Relaxed structures: P63/mmc C(0001) on Pnma Pd3B(010)

19 cells of C(0001) on 4 of Pd3B(010), with [8-1-70] along [100]; the film is strained by +4.7% and +2.3% in the plane and +0.4% along its normal. The learned potential PET-MAD placed the film on the substrate, for up to three pairs of terminations. DFT then relaxed up to 6 Å on each side of the interface, with the rest of the substrate held and the rest of the film rigid, and the same atoms of each slab alone.

The strained slab of P63/mmc C(0001) alone (C152), relaxed in r2SCAN+rVV10:
152
Lattice="0 10.9473 0 -9.7034 -5.4737 0 0 0 24" pbc="T T F"
C -9.478 -4.766 6.891
C -8.288 -3.906 6.891
C -8.454 -2.46 6.889
C -5.901 -2.171 6.893
C -3.347 -1.887 6.893
C -7.265 -1.599 6.886
C -4.709 -1.313 6.891
C -2.161 -1.022 6.887
C -7.433 -0.156 6.885
C -4.88 0.132 6.896
C -8.797 0.415 6.887
C -2.325 0.423 6.894
C -6.244 0.706 6.893
C -3.69 0.994 6.904
C -1.135 1.282 6.899
C -8.967 1.86 6.89
C -6.41 2.149 6.895
C -3.86 2.439 6.907
C -7.774 2.718 6.89
C -1.305 2.724 6.899
C -5.224 3.01 6.9
C -2.669 3.298 6.901
C -0.116 3.585 6.89
C -7.946 4.162 6.885
C -5.39 4.454 6.89
C -9.307 4.739 6.882
C -2.836 4.743 6.892
C -6.756 5.023 6.889
C -0.284 5.029 6.885
C -4.201 5.317 6.894
C -1.646 5.602 6.89
C -6.921 6.469 6.893
C -4.373 6.76 6.897
C -1.813 7.045 6.897
C -5.734 7.333 6.897
C -3.179 7.616 6.897
C -0.627 7.91 6.89
C -0.795 9.355 6.884
C -9.455 -4.654 10.319
C -9.623 -3.209 10.318
C -7.065 -2.925 10.329
C -8.429 -2.35 10.319
C -5.876 -2.063 10.325
C -3.319 -1.774 10.324
C -8.598 -0.906 10.322
C -6.048 -0.619 10.32
C -3.49 -0.331 10.318
C -7.41 -0.044 10.321
C -0.939 -0.042 10.319
C -4.856 0.239 10.318
C -2.301 0.534 10.316
C -7.583 1.397 10.326
C -5.027 1.683 10.317
C -8.943 1.971 10.329
C -2.474 1.977 10.313
C -6.392 2.255 10.322
C -3.839 2.547 10.309
C -1.284 2.837 10.31
C -9.111 3.413 10.322
C -6.555 3.702 10.319
C -4.006 3.99 10.315
C -7.922 4.276 10.321
C -1.449 4.28 10.315
C -5.368 4.566 10.319
C -2.815 4.848 10.316
C -0.259 5.138 10.322
C -8.09 5.722 10.32
C -5.534 6.01 10.325
C -2.982 6.294 10.322
C -6.898 6.579 10.326
C -0.425 6.582 10.328
C -4.345 6.873 10.327
C -1.789 7.156 10.326
C -4.511 8.317 10.327
C -1.958 8.6 10.323
C -0.769 9.462 10.32
C -9.454 -4.753 13.759
C -8.262 -3.891 13.758
C -8.433 -2.449 13.759
C -5.879 -2.161 13.759
C -3.326 -1.872 13.759
C -7.241 -1.586 13.758
C -4.688 -1.298 13.758
C -2.134 -1.01 13.758
C -7.411 -0.144 13.759
C -4.858 0.144 13.759
C -8.773 0.431 13.758
C -2.304 0.432 13.759
C -6.22 0.719 13.758
C -3.666 1.007 13.758
C -1.113 1.295 13.758
C -8.944 1.873 13.759
C -6.39 2.161 13.759
C -3.836 2.449 13.759
C -7.752 2.735 13.758
C -1.283 2.737 13.759
C -5.198 3.023 13.758
C -2.645 3.311 13.758
C -0.091 3.6 13.758
C -7.922 4.177 13.759
C -5.369 4.465 13.759
C -9.284 4.752 13.758
C -2.815 4.753 13.759
C -6.73 5.04 13.758
C -0.262 5.042 13.759
C -4.177 5.328 13.758
C -1.623 5.616 13.758
C -6.901 6.482 13.759
C -4.347 6.77 13.759
C -1.794 7.058 13.759
C -5.709 7.345 13.758
C -3.156 7.633 13.758
C -0.602 7.921 13.758
C -0.772 9.363 13.759
C -9.495 -4.693 17.366
C -9.666 -3.252 17.366
C -7.112 -2.964 17.366
C -8.474 -2.389 17.366
C -5.92 -2.101 17.366
C -3.367 -1.813 17.366
C -8.644 -0.947 17.366
C -6.091 -0.659 17.366
C -3.537 -0.371 17.366
C -7.452 -0.084 17.366
C -0.984 -0.083 17.366
C -4.899 0.204 17.366
C -2.345 0.492 17.366
C -7.623 1.358 17.366
C -5.069 1.646 17.366
C -8.985 1.933 17.366
C -2.516 1.934 17.366
C -6.431 2.221 17.366
C -3.877 2.509 17.366
C -1.324 2.797 17.366
C -9.155 3.374 17.366
C -6.601 3.662 17.366
C -4.048 3.95 17.366
C -7.963 4.237 17.366
C -1.494 4.238 17.366
C -5.41 4.525 17.366
C -2.856 4.814 17.366
C -0.302 5.102 17.366
C -8.133 5.679 17.366
C -5.58 5.967 17.366
C -3.027 6.255 17.366
C -6.942 6.542 17.366
C -0.473 6.543 17.366
C -4.388 6.83 17.366
C -1.835 7.118 17.366
C -4.559 8.272 17.366
C -2.005 8.56 17.366
C -0.813 9.423 17.366
